Relaxed point defects in GeLa2Te2Sr (P-3m1)

Each is one defect in a periodic cell, named by the atoms that it adds and removes. Nearby atoms may have rearranged, and its site needn't be the most stable one. Unless it was free, the lattice is the bulk crystal's, which may come from another functional.

La in place of one Te atom (Ge9La19Sr9Te17, charge +3), loosely relaxed in r2SCAN+rVV10:
54
Lattice="-13.6288 0 0 -6.8144 -11.8029 0 -6.8144 3.9343 11.3949" pbc="T T T"
Ge -15.892 -3.942 0.038
Ge -6.823 -3.942 0.041
Ge -4.539 0 0.032
Ge -18.178 -7.913 0.166
Ge -13.593 0.013 0.161
Ge -9.121 0.018 0.168
La -18.175 -10.509 1.561
La -11.352 -9.172 1.702
La -15.51 -8.938 1.704
La -7.205 -8.933 1.711
La -13.618 -5.251 1.702
La -9.089 -5.251 1.698
La -4.537 -5.225 1.741
La -11.357 -1.781 1.734
La -6.789 -1.318 1.749
La -2.282 -1.318 1.752
Te -11.353 -6.553 3.736
Te -13.581 -10.498 3.771
Te -9.124 -10.498 3.774
Te -15.895 -6.522 3.785
Te -6.818 -6.521 3.788
Te -13.657 -2.662 3.787
Te -9.049 -2.663 3.785
Te -4.54 -2.622 3.778
Sr -13.557 0.04 5.649
Sr -9.158 0.045 5.64
Sr -18.17 -7.953 5.668
Sr -22.724 -7.862 5.756
Sr -13.613 -7.861 5.756
Sr -20.435 -3.933 5.765
Sr -15.903 -3.933 5.765
Sr -11.353 -3.95 5.76
Sr -18.169 0 5.761
Te -18.169 -5.327 7.69
Te -15.832 -1.277 7.693
Te -11.356 -1.295 7.702
Te -6.885 -1.275 7.692
Te -13.619 2.613 7.71
Te -9.093 2.615 7.71
Te -22.7 -5.24 7.758
Te -13.637 -5.235 7.756
Te -18.166 2.611 7.759
La -18.167 -2.619 9.604
La -20.41 -6.585 9.744
La -15.925 -6.583 9.748
La -24.987 -6.541 9.685
La -22.731 -2.58 9.745
La -13.61 -2.576 9.743
La -20.481 1.308 9.745
La -15.859 1.299 9.739
La -11.358 1.314 9.771
Ge -18.169 -0.092 11.348
Ge -20.351 -3.89 11.351
Ge -15.988 -3.894 11.35

La in place of one Te atom (Ge9La19Sr9Te17, charge +5), loosely relaxed in r2SCAN+rVV10:
54
Lattice="-13.6288 0 0 -6.8144 -11.8029 0 -6.8144 3.9343 11.3949" pbc="T T T"
Ge -11.352 -11.785 0.041
Ge -15.878 -3.947 0.05
Ge -6.833 -3.951 0.054
Ge -18.17 -8.011 0.233
Ge -13.512 0.067 0.239
Ge -9.201 0.068 0.244
La -15.458 -8.923 1.607
La -7.255 -8.918 1.6
La -11.35 -1.827 1.59
La -11.354 -9.181 1.716
La -9.09 -5.25 1.712
La -13.62 -5.25 1.716
La -4.533 -5.236 1.755
La -6.801 -1.308 1.756
La -2.271 -1.316 1.754
La -18.178 -10.486 1.926
Te -11.356 -6.557 3.732
Te -13.639 -10.485 3.778
Te -9.065 -10.487 3.773
Te -20.428 -6.582 3.778
Te -15.912 -6.582 3.782
Te -13.606 -2.594 3.772
Te -9.099 -2.604 3.776
Te -4.54 -2.622 3.767
Sr -20.448 -3.937 5.74
Sr -15.889 -3.935 5.741
Sr -18.168 0.003 5.747
Sr -22.732 -7.855 5.766
Sr -13.607 -7.855 5.769
Sr -18.17 -7.783 5.812
Sr -11.355 -3.955 5.763
Sr -13.708 -0.047 5.811
Sr -9.003 -0.047 5.807
Te -18.171 -5.269 7.727
Te -20.458 -1.307 7.732
Te -15.882 -1.304 7.734
Te -11.355 -1.283 7.702
Te -13.604 2.602 7.707
Te -9.108 2.6 7.708
Te -22.695 -5.234 7.776
Te -13.64 -5.234 7.774
Te -18.167 2.597 7.785
La -18.171 -2.63 9.595
La -20.405 -6.585 9.748
La -15.931 -6.585 9.747
La -24.983 -6.546 9.685
La -22.718 -2.576 9.745
La -13.621 -2.575 9.742
La -20.481 1.299 9.747
La -15.854 1.295 9.746
La -11.356 1.31 9.801
Ge -20.329 -3.871 11.314
Ge -16.016 -3.871 11.314
Ge -18.17 -0.152 11.322

La in place of one Te atom (Ge9La19Sr9Te17, charge +4, atomic moments summing to 0.2 μB), loosely relaxed in r2SCAN+rVV10:
54
Lattice="-13.6288 0 0 -6.8144 -11.8029 0 -6.8144 3.9343 11.3949" pbc="T T T"
Ge -4.538 0.012 0.047
Ge -15.885 -3.944 0.053
Ge -6.827 -3.949 0.056
Ge -18.169 -7.988 0.236
Ge -13.533 0.051 0.236
Ge -9.184 0.055 0.241
La -15.469 -8.921 1.646
La -7.242 -8.914 1.636
La -11.351 -1.831 1.64
La -11.357 -9.175 1.716
La -13.62 -5.253 1.713
La -9.088 -5.255 1.708
La -4.535 -5.236 1.762
La -6.804 -1.312 1.761
La -2.271 -1.314 1.766
La -18.177 -10.503 1.911
Te -11.354 -6.554 3.74
Te -13.611 -10.487 3.782
Te -9.092 -10.484 3.776
Te -15.897 -6.553 3.789
Te -6.814 -6.552 3.788
Te -13.622 -2.625 3.783
Te -9.08 -2.633 3.785
Te -4.542 -2.62 3.776
Sr -18.169 -7.922 5.724
Sr -13.587 0.024 5.726
Sr -9.126 0.025 5.719
Sr -22.728 -7.857 5.768
Sr -13.608 -7.857 5.771
Sr -11.354 -3.954 5.769
Sr -20.442 -3.935 5.751
Sr -15.896 -3.933 5.751
Sr -18.167 0.002 5.753
Te -18.171 -5.32 7.696
Te -20.498 -1.282 7.7
Te -15.843 -1.281 7.7
Te -11.354 -1.301 7.727
Te -13.621 2.618 7.731
Te -9.09 2.615 7.731
Te -22.698 -5.236 7.777
Te -13.637 -5.234 7.776
Te -18.166 2.604 7.781
La -18.171 -2.629 9.577
La -24.984 -6.547 9.708
La -22.721 -2.575 9.75
La -13.618 -2.573 9.748
La -20.484 1.3 9.749
La -15.852 1.293 9.747
La -20.406 -6.586 9.754
La -15.93 -6.588 9.753
La -11.358 1.314 9.793
Ge -20.332 -3.875 11.327
Ge -16.013 -3.877 11.325
Ge -18.171 -0.137 11.326

La in place of one Ge atom (Ge8La19Sr9Te18, charge +3, atomic moments summing to 1 μB), relaxed in r2SCAN+rVV10:
54
Lattice="-13.6288 0 0 -6.8144 -11.8029 0 -6.8144 3.9343 11.3949" pbc="T T T"
Ge -15.948 -11.771 0.034
Ge -11.317 -11.772 0.036
Ge -18.153 -7.825 0.022
Ge -13.628 -7.84 0.003
Ge -9.103 -7.815 0.027
Ge -15.869 -3.889 0.022
Ge -11.389 -3.891 0.022
Ge -6.815 -3.902 0.026
La -6.81 -9.131 1.628
La -15.889 -9.136 1.722
La -11.364 -9.135 1.723
La -13.627 -5.24 1.715
La -9.069 -5.202 1.681
La -4.556 -5.202 1.679
La -6.813 -1.317 1.686
La -11.284 -1.358 1.75
La -2.348 -1.353 1.756
Te -6.812 -6.663 3.643
Te -18.189 -10.487 3.693
Te -13.63 -10.486 3.728
Te -9.068 -10.485 3.69
Te -15.918 -6.522 3.747
Te -11.344 -6.524 3.748
Te -13.631 -2.602 3.737
Te -9.123 -2.589 3.708
Te -4.508 -2.589 3.705
Sr -6.811 -4.025 5.425
Sr -22.721 -7.89 5.711
Sr -18.162 -7.893 5.717
Sr -13.63 -7.854 5.687
Sr -15.876 -3.921 5.742
Sr -11.384 -3.919 5.738
Sr -18.149 0.03 5.702
Sr -13.629 0.025 5.727
Sr -9.106 0.028 5.705
Te -20.439 -1.606 7.437
Te -22.562 -5.169 7.561
Te -18.324 -5.172 7.561
Te -15.902 -1.29 7.722
Te -11.354 -1.29 7.721
Te -13.629 2.645 7.723
Te -18.265 2.666 7.826
Te -8.993 2.665 7.826
Te -13.629 -5.379 7.894
La -20.443 0.615 9.486
La -24.596 -6.249 9.619
La -16.29 -6.243 9.633
La -22.71 -2.614 9.749
La -20.443 -6.536 9.754
La -18.173 -2.62 9.752
La -13.629 -2.576 9.751
La -15.917 1.354 9.757
La -11.344 1.355 9.757
La -6.818 3.488 10.251

La in place of one Ge atom (Ge8La19Sr9Te18, charge +5), loosely relaxed in r2SCAN+rVV10:
54
Lattice="-13.6288 0 0 -6.8144 -11.8029 0 -6.8144 3.9343 11.3949" pbc="T T T"
Ge -9.148 -7.957 0.021
Ge -4.696 -8.042 0.027
Ge -11.468 -3.878 0.022
Ge -6.894 -3.949 0.033
Ge -4.609 -0.049 0.006
La -2.238 -1.304 1.596
La -15.971 -9.213 1.715
La -11.454 -9.228 1.712
La -13.712 -5.301 1.709
La -9.133 -5.277 1.664
La -4.598 -5.244 1.664
La -6.832 -1.348 1.664
La -6.962 -8.958 1.889
La -11.224 -1.572 1.95
Te -4.383 -2.516 3.564
Te -11.492 1.232 3.623
Te -9.137 -10.516 3.695
Te -15.988 -6.575 3.725
Te -11.414 -6.585 3.702
Te -6.836 -6.485 3.747
Te -13.692 -2.665 3.718
Te -6.891 1.252 3.721
Te -9.011 -2.693 3.774
Sr -20.101 -3.767 5.492
Sr -18.219 -7.935 5.711
Sr -13.698 -7.907 5.697
Sr -9.125 -7.892 5.684
Sr -15.85 -3.973 5.739
Sr -11.37 -3.98 5.674
Sr -13.705 -0.043 5.725
Sr -9.168 -0.01 5.714
Sr -4.558 0.074 5.722
Te -22.236 -5.048 7.243
Te -20.434 -1.334 7.626
Te -18.165 -5.26 7.668
Te -11.419 -1.406 7.7
Te -15.982 -1.342 7.71
Te -13.708 2.594 7.7
Te -9.118 2.603 7.756
Te -25.087 -8.975 7.911
Te -13.539 -5.446 7.958
La -24.165 -5.863 9.239
La -20.396 -6.59 9.696
La -16.149 -6.546 9.705
La -18.225 -2.659 9.735
La -13.72 -2.651 9.741
La -22.698 -2.527 9.712
La -20.568 1.042 9.652
La -15.982 1.291 9.722
La -11.449 1.263 9.694
La -26.099 -7.47 10.734
Ge -23.069 -7.831 11.324
Ge -20.58 -4.005 11.346
Ge -9.138 -0.027 11.373

La in place of one Ge atom (Ge8La19Sr9Te18, charge +7), loosely relaxed in r2SCAN+rVV10:
54
Lattice="-13.6288 0 0 -6.8144 -11.8029 0 -6.8144 3.9343 11.3949" pbc="T T T"
La -18.911 -10.971 0.484
La -9.124 -5.279 1.643
La -4.573 -5.217 1.611
La -6.81 -1.348 1.622
La -11.448 -9.209 1.691
La -15.84 -9.138 1.708
La -13.701 -5.293 1.685
La -2.436 -1.399 1.688
La -7.099 -8.701 1.973
La -11.064 -1.828 2.001
Te -9.105 -10.544 3.621
Te -13.694 -2.6 3.622
Te -4.501 -2.595 3.622
Te -11.509 1.215 3.574
Te -16.003 -6.568 3.676
Te -11.394 -6.566 3.674
Te -6.88 1.234 3.678
Te -6.802 -6.357 3.824
Te -8.886 -2.731 3.841
Sr -13.691 -7.903 5.634
Sr -9.12 -7.898 5.646
Sr -11.404 -3.938 5.643
Sr -18.2 -7.929 5.705
Sr -15.878 -3.96 5.671
Sr -20.179 -3.804 5.69
Sr -13.717 -0.041 5.721
Sr -9.154 0.003 5.702
Sr -4.562 0.033 5.671
Te -22.447 -5.081 7.429
Te -18.167 -5.278 7.677
Te -13.655 -5.331 7.726
Te -15.992 -1.361 7.678
Te -11.409 -1.37 7.684
Te -20.468 -1.31 7.667
Te -13.709 2.617 7.689
Te -9.08 2.622 7.735
Te -18.262 2.66 7.742
La -10.913 -6.277 9.084
La -16.103 -6.492 9.623
La -20.49 1.094 9.608
La -11.414 1.282 9.647
La -20.41 -6.577 9.688
La -18.227 -2.655 9.69
La -22.727 -2.576 9.687
La -13.721 -2.643 9.659
La -15.971 1.248 9.657
Ge -20.542 -3.984 11.332
Ge -9.102 0.02 11.349
Ge -11.538 -4.222 11.371
Ge -15.954 -4.002 11.385
Ge -18.262 -0.002 11.383
Ge -13.697 -0.034 11.391
Ge -16.205 3.917 11.375
Ge -11.356 3.915 11.354

La in place of one Ge atom (Ge8La19Sr9Te18, charge +2, atomic moments summing to 0.5 μB), loosely relaxed in r2SCAN+rVV10:
54
Lattice="-13.6288 0 0 -6.8144 -11.8029 0 -6.8144 3.9343 11.3949" pbc="T T T"
La -6.819 -11.756 0.041
Ge -18.188 -7.894 0.013
Ge -13.615 -7.853 0.006
Ge -9.044 -7.949 0.003
Ge -9.092 -0.001 0.01
La -9.078 -5.23 1.638
La -4.542 -5.227 1.642
La -15.893 -9.179 1.68
La -11.356 -9.2 1.686
La -13.638 -5.225 1.677
La -6.806 -1.327 1.659
La -2.345 -1.336 1.71
La -6.787 -9.014 1.805
La -11.239 -1.346 1.753
Te -18.18 -10.494 3.722
Te -13.633 -10.515 3.705
Te -9.066 -10.492 3.719
Te -15.916 -6.543 3.697
Te -11.344 -6.544 3.685
Te -6.819 -6.497 3.724
Te -13.624 -2.605 3.712
Te -9.071 -2.64 3.705
Te -4.538 -2.624 3.688
Sr -18.168 -7.863 5.699
Sr -13.624 -7.867 5.657
Sr -9.099 -7.868 5.701
Sr -20.444 -3.939 5.701
Sr -15.88 -3.928 5.694
Sr -11.377 -3.942 5.7
Sr -18.16 -0.003 5.69
Sr -13.633 -0.003 5.738
Sr -9.088 -0.011 5.691
Te -22.728 -5.252 7.709
Te -13.632 -5.262 7.679
Te -18.183 -5.235 7.69
Te -20.437 -1.37 7.668
Te -15.915 -1.324 7.708
Te -11.338 -1.326 7.694
Te -18.187 2.619 7.671
Te -13.625 2.647 7.688
Te -9.079 2.616 7.664
La -16.007 -6.536 9.639
La -20.465 1.16 9.586
La -24.931 -6.543 9.697
La -20.454 -6.542 9.735
La -22.715 -2.643 9.749
La -13.616 -2.638 9.712
La -15.902 1.33 9.708
La -11.364 1.309 9.712
La -18.18 -2.642 9.753
Ge -13.643 -0.016 11.389
Ge -9.063 0.034 11.376
Ge -18.212 0.075 11.383
Ge -11.35 3.932 11.386

La in place of one Ge atom (Ge8La19Sr9Te18, charge +4, atomic moments summing to 1.3 μB), loosely relaxed in r2SCAN+rVV10:
54
Lattice="-13.6288 0 0 -6.8144 -11.8029 0 -6.8144 3.9343 11.3949" pbc="T T T"
Ge -15.982 -11.781 0.033
Ge -11.286 -11.783 0.043
Ge -18.156 -7.833 0.023
Ge -13.629 -7.832 0.003
Ge -9.099 -7.823 0.032
Ge -11.387 -3.876 0.019
Ge -6.817 -3.907 0.045
Ge -2.232 -3.85 0.012
La -6.812 -9.163 1.609
La -15.889 -9.137 1.737
La -11.368 -9.131 1.742
La -13.622 -5.234 1.743
La -9.063 -5.216 1.691
La -4.56 -5.217 1.683
La -6.815 -1.309 1.692
La -11.303 -1.362 1.766
La -2.327 -1.352 1.78
Te -6.813 -6.672 3.632
Te -18.201 -10.487 3.685
Te -13.63 -10.492 3.735
Te -9.058 -10.483 3.684
Te -15.921 -6.518 3.745
Te -13.631 -2.599 3.745
Te -9.128 -2.598 3.71
Te -4.5 -2.602 3.704
Te -11.342 -6.516 3.752
Sr -6.812 -4.028 5.435
Sr -22.719 -7.893 5.701
Sr -18.167 -7.896 5.706
Sr -13.632 -7.854 5.675
Sr -15.869 -3.926 5.745
Sr -11.393 -3.92 5.742
Sr -18.142 0.022 5.693
Sr -13.63 0.026 5.732
Sr -9.114 0.024 5.697
Te -20.441 -1.587 7.444
Te -22.575 -5.17 7.567
Te -18.312 -5.176 7.562
Te -15.902 -1.296 7.712
Te -11.355 -1.295 7.714
Te -13.632 2.652 7.718
Te -18.257 2.671 7.835
Te -8.998 2.668 7.845
Te -13.63 -5.407 7.921
La -20.427 0.614 9.512
La -24.585 -6.234 9.611
La -16.303 -6.23 9.626
La -22.724 -2.607 9.743
La -18.159 -2.613 9.747
La -13.631 -2.578 9.738
La -15.905 1.334 9.745
La -11.359 1.34 9.744
La -20.441 -6.534 9.757
La -13.633 -8.238 10.153

La in place of one Ge atom (Ge8La19Sr9Te18, charge +6, atomic moments summing to 0.3 μB), loosely relaxed in r2SCAN+rVV10:
54
Lattice="-13.6288 0 0 -6.8144 -11.8029 0 -6.8144 3.9343 11.3949" pbc="T T T"
La -18.89 -10.939 0.571
La -9.127 -5.278 1.637
La -4.569 -5.216 1.617
La -2.377 -1.368 1.627
La -6.813 -1.345 1.616
La -11.457 -9.202 1.675
La -15.837 -9.144 1.683
La -13.698 -5.308 1.673
La -7.134 -8.709 1.946
La -11.087 -1.845 1.974
Te -9.118 -10.544 3.625
Te -13.695 -2.615 3.627
Te -4.498 -2.591 3.603
Te -11.491 1.229 3.631
Te -15.999 -6.578 3.671
Te -11.393 -6.57 3.677
Te -6.881 1.242 3.673
Te -6.801 -6.367 3.823
Te -8.895 -2.723 3.84
Sr -13.695 -7.904 5.634
Sr -9.117 -7.899 5.64
Sr -11.403 -3.941 5.641
Sr -18.194 -7.916 5.715
Sr -15.9 -3.964 5.658
Sr -20.187 -3.806 5.719
Sr -13.717 -0.043 5.714
Sr -9.14 0.005 5.713
Sr -4.573 0.013 5.656
Te -22.486 -5.109 7.457
Te -18.135 -5.299 7.707
Te -13.667 -5.303 7.682
Te -15.994 -1.363 7.665
Te -11.411 -1.367 7.677
Te -20.467 -1.266 7.694
Te -13.705 2.61 7.68
Te -9.091 2.621 7.727
Te -4.613 2.628 7.686
La -10.995 -6.335 9.096
La -20.412 -6.579 9.681
La -16 -6.537 9.696
La -18.235 -2.659 9.68
La -22.721 -2.573 9.677
La -13.724 -2.643 9.661
La -20.482 1.204 9.677
La -15.969 1.248 9.66
La -11.413 1.285 9.651
Ge -20.54 -3.984 11.332
Ge -9.11 0 11.347
Ge -11.538 -4.2 11.359
Ge -15.973 -3.968 11.383
Ge -18.248 -0.03 11.381
Ge -13.692 -0.037 11.384
Ge -16.191 3.907 11.359
Ge -11.376 3.918 11.352

La in place of one Sr atom (Ge24La49Sr23Te48, charge +1), relaxed in r2SCAN+rVV10:
144
Lattice="6.8144 11.8029 -11.3949 6.8144 11.8029 11.3949 13.6288 -7.8686 -11.3949" pbc="T T T"
Te 18.216 5.22 -19.042
Sr 15.878 3.934 -17.092
Sr 18.161 7.887 -17.092
Te 15.899 -1.308 -15.097
Te 13.632 2.618 -15.102
Te 18.216 2.647 -15.146
Te 20.443 6.507 -15.146
Te 15.906 6.554 -15.106
Te 18.177 10.49 -15.102
Te 22.712 10.49 -15.097
La 13.628 -2.621 -13.053
La 15.899 1.312 -13.051
La 13.632 5.248 -13.052
La 11.363 9.179 -13.056
La 15.901 9.18 -13.052
La 20.445 9.184 -13.051
La 22.712 13.117 -13.053
La 18.164 5.252 -13.037
Ge 13.636 0.002 -11.399
Ge 18.17 0.002 -11.401
Ge 11.359 3.937 -11.396
Ge 15.903 3.931 -11.402
Ge 9.082 7.869 -11.387
Ge 13.629 7.868 -11.395
Ge 18.176 7.866 -11.403
Ge 22.711 7.868 -11.403
Ge 6.814 11.803 -11.386
Ge 11.354 11.806 -11.387
Ge 15.899 11.8 -11.394
Ge 20.443 11.795 -11.398
La 13.628 -5.238 -9.754
La 9.093 10.484 -9.753
La 24.977 14.417 -9.754
La 11.358 -1.31 -9.738
La 15.893 -1.312 -9.736
La 9.085 2.62 -9.743
La 13.624 2.622 -9.734
La 18.168 2.624 -9.74
La 11.356 6.556 -9.738
La 15.895 6.557 -9.734
La 20.438 6.556 -9.739
La 13.626 10.489 -9.738
La 18.167 10.491 -9.734
La 22.709 10.493 -9.737
La 15.9 14.424 -9.743
La 20.44 14.421 -9.738
Te 9.086 -2.63 -7.689
Te 13.63 -2.628 -7.684
Te 11.355 1.31 -7.688
Te 15.902 1.309 -7.689
Te 9.08 5.246 -7.688
Te 13.627 5.246 -7.686
Te 18.169 5.246 -7.689
Te 11.352 9.183 -7.684
Te 15.898 9.18 -7.686
Te 20.445 9.179 -7.69
Te 13.626 13.117 -7.687
Te 18.172 13.115 -7.689
Te 22.718 13.114 -7.685
Te 20.449 17.051 -7.689
Te 6.814 9.229 -7.644
Te 9.042 13.089 -7.644
Sr 6.812 -3.933 -5.697
Sr 9.084 0.001 -5.697
Sr 13.63 0.002 -5.699
Sr 6.813 3.931 -5.695
Sr 11.358 3.933 -5.698
Sr 15.899 3.934 -5.697
Sr 4.53 7.846 -5.697
Sr 9.097 7.849 -5.699
Sr 13.631 7.867 -5.698
Sr 18.172 7.869 -5.697
La 6.815 11.802 -5.698
Sr 11.38 11.803 -5.698
Sr 15.903 11.802 -5.697
Sr 20.441 11.8 -5.7
Sr 13.631 15.739 -5.696
Sr 18.17 15.737 -5.698
Sr 9.099 15.759 -5.697
Te 6.816 -1.312 -3.709
Te 4.541 2.624 -3.706
Te 9.087 2.624 -3.707
Te 13.626 2.622 -3.705
Te 18.172 2.62 -3.707
Te 6.813 6.561 -3.711
Te 11.357 6.564 -3.706
Te 15.901 6.556 -3.705
Te 20.445 6.558 -3.706
Te 9.042 10.515 -3.748
Te 13.623 10.488 -3.706
Te 18.171 10.493 -3.705
Te 11.354 14.425 -3.71
Te 15.901 14.424 -3.707
Te 13.628 18.36 -3.706
Te 18.173 18.359 -3.709
La 2.275 1.309 -1.656
La 6.818 1.312 -1.66
La 11.358 1.314 -1.652
La 4.55 5.245 -1.658
La 9.085 5.243 -1.657
La 13.634 5.244 -1.657
La 18.174 5.246 -1.66
La 11.365 9.177 -1.652
La 15.907 9.179 -1.656
La 13.632 13.118 -1.657
La 18.171 13.114 -1.652
La 11.364 17.045 -1.659
La 15.905 17.047 -1.661
La 13.635 20.982 -1.656
La 6.813 9.171 -1.642
La 9.095 13.121 -1.642
Ge 2.274 3.931 0.007
Ge 6.807 3.931 0.004
Ge 11.359 3.937 0
Ge 15.906 3.937 0.012
Ge 9.085 7.874 -0.012
Ge 13.63 7.868 0
Ge 18.171 7.863 0.011
Ge 6.815 11.803 -0.009
Ge 11.351 11.799 -0.012
Ge 15.898 11.8 0.001
Ge 13.628 15.744 0.003
Ge 11.361 19.671 0.007
La 4.544 2.621 1.659
La 6.815 6.554 1.658
La 11.351 6.557 1.656
La 15.894 6.558 1.654
La 9.082 10.49 1.659
La 13.623 10.492 1.657
La 11.359 14.422 1.658
La 13.627 18.354 1.655
Te 4.543 5.242 3.703
Te 9.086 5.242 3.705
Te 6.812 9.179 3.706
Te 11.355 9.179 3.704
Te 9.085 13.116 3.705
Te 13.631 13.115 3.705
Te 11.36 17.049 3.701
Sr 4.544 7.869 5.697
Sr 9.086 7.867 5.696
Sr 6.814 11.803 5.697
Sr 11.358 11.802 5.696
Sr 9.085 15.735 5.697
Te 9.088 10.49 7.688

Sr in place of one La atom (Ge24La47Sr25Te48, charge -1), relaxed in r2SCAN+rVV10:
144
Lattice="6.8144 11.8029 -11.3949 6.8144 11.8029 11.3949 13.6288 -7.8686 -11.3949" pbc="T T T"
Te 18.137 5.225 -19.049
Sr 15.889 3.924 -17.088
Sr 18.175 7.866 -17.097
Te 15.896 -1.307 -15.112
Te 13.621 2.618 -15.099
Te 18.174 2.621 -15.103
Te 15.901 6.555 -15.102
Te 20.443 6.557 -15.1
Te 18.172 10.495 -15.101
Te 22.715 10.492 -15.099
La 15.904 1.306 -13.051
La 13.636 5.243 -13.05
La 18.173 5.243 -13.053
La 11.356 9.184 -13.054
La 15.904 9.179 -13.052
La 20.446 9.182 -13.052
La 22.725 13.119 -13.052
La 13.63 -2.644 -13.029
Ge 13.631 -0.001 -11.397
Ge 11.36 3.933 -11.401
Ge 15.901 3.934 -11.395
Ge 9.096 7.857 -11.398
Ge 13.631 7.867 -11.398
Ge 18.172 7.867 -11.396
Ge 11.36 11.801 -11.4
Ge 15.902 11.8 -11.398
Ge 20.446 11.803 -11.395
Sr 13.629 -5.249 -9.676
La 11.359 -1.332 -9.742
La 15.897 -1.329 -9.745
La 9.087 2.617 -9.745
La 13.625 2.613 -9.74
La 18.169 2.617 -9.743
La 11.352 6.556 -9.744
La 15.898 6.553 -9.741
La 20.443 6.556 -9.743
La 9.072 10.498 -9.745
La 13.621 10.494 -9.744
La 18.172 10.491 -9.742
La 22.715 10.489 -9.741
La 15.896 14.428 -9.746
La 20.447 14.429 -9.738
La 24.997 14.431 -9.744
Te 9.081 -2.621 -7.683
Te 13.628 -2.584 -7.653
Te 11.353 1.315 -7.69
Te 15.905 1.311 -7.691
Te 9.084 5.243 -7.688
Te 13.628 5.243 -7.69
Te 18.173 5.246 -7.69
Te 6.815 9.177 -7.686
Te 11.363 9.17 -7.695
Te 15.901 9.179 -7.69
Te 20.445 9.178 -7.689
Te 9.119 13.093 -7.659
Te 13.639 13.114 -7.694
Te 18.173 13.114 -7.693
Te 22.716 13.104 -7.691
Te 20.436 17.05 -7.684
Sr 6.815 -3.936 -5.698
Sr 9.088 0.001 -5.699
Sr 13.63 0.013 -5.693
Sr 6.814 3.933 -5.697
Sr 11.358 3.931 -5.701
Sr 15.901 3.931 -5.701
Sr 4.543 7.867 -5.696
Sr 9.096 7.872 -5.705
Sr 13.633 7.866 -5.7
Sr 18.173 7.868 -5.697
Sr 6.815 11.806 -5.702
Sr 11.366 11.797 -5.7
Sr 15.903 11.802 -5.701
Sr 20.444 11.802 -5.701
Sr 9.082 15.734 -5.704
Sr 13.629 15.725 -5.705
Sr 18.172 15.735 -5.701
Te 6.818 -1.313 -3.712
Te 4.544 2.616 -3.719
Te 9.089 2.623 -3.707
Te 13.628 2.628 -3.704
Te 18.167 2.625 -3.72
Te 15.904 6.546 -3.72
Te 6.827 6.561 -3.72
Te 11.362 6.554 -3.713
Te 20.447 6.555 -3.712
Te 9.087 10.49 -3.708
Te 13.629 10.491 -3.718
Te 18.178 10.497 -3.72
Te 11.358 14.427 -3.707
Te 15.904 14.425 -3.708
Te 13.628 18.346 -3.721
Te 18.175 18.356 -3.711
La 6.812 1.316 -1.66
La 11.365 1.311 -1.653
La 4.546 5.247 -1.671
La 9.086 5.249 -1.656
La 13.642 5.248 -1.652
La 6.816 9.174 -1.656
La 11.365 9.18 -1.66
La 15.909 9.175 -1.668
La 9.09 13.113 -1.656
La 13.633 13.11 -1.661
La 18.176 13.106 -1.651
La 11.364 17.052 -1.656
La 15.899 17.052 -1.657
La 13.631 20.981 -1.67
La 2.256 1.321 -1.634
La 18.195 5.255 -1.63
Ge 2.345 3.976 -0.053
Ge 13.629 23.515 -0.053
Ge 6.829 3.933 -0.003
Ge 11.361 3.934 -0.005
Ge 15.902 3.933 0.001
Ge 4.548 7.878 -0.001
Ge 9.089 7.873 -0.002
Ge 13.616 7.869 0
Ge 18.099 7.907 -0.046
Ge 6.817 11.803 -0.002
Ge 11.355 11.804 0.001
Ge 15.891 11.812 0
Ge 9.086 15.735 -0.003
Ge 13.625 15.732 -0.001
Ge 11.351 19.66 0.002
La 4.527 2.628 1.647
La 6.814 6.556 1.646
La 13.629 18.358 1.647
La 11.359 6.556 1.653
La 15.911 6.561 1.655
La 9.083 10.49 1.658
La 13.625 10.487 1.65
La 11.352 14.424 1.658
Te 4.546 5.245 3.705
Te 9.084 5.243 3.707
Te 6.813 9.177 3.709
Te 11.355 9.178 3.707
Te 9.083 13.114 3.711
Te 13.631 13.115 3.705
Te 11.361 17.049 3.705
Sr 4.542 7.867 5.698
Sr 9.085 7.867 5.698
Sr 6.814 11.8 5.698
Sr 11.359 11.802 5.696
Sr 9.089 15.739 5.697
Te 9.094 10.492 7.677
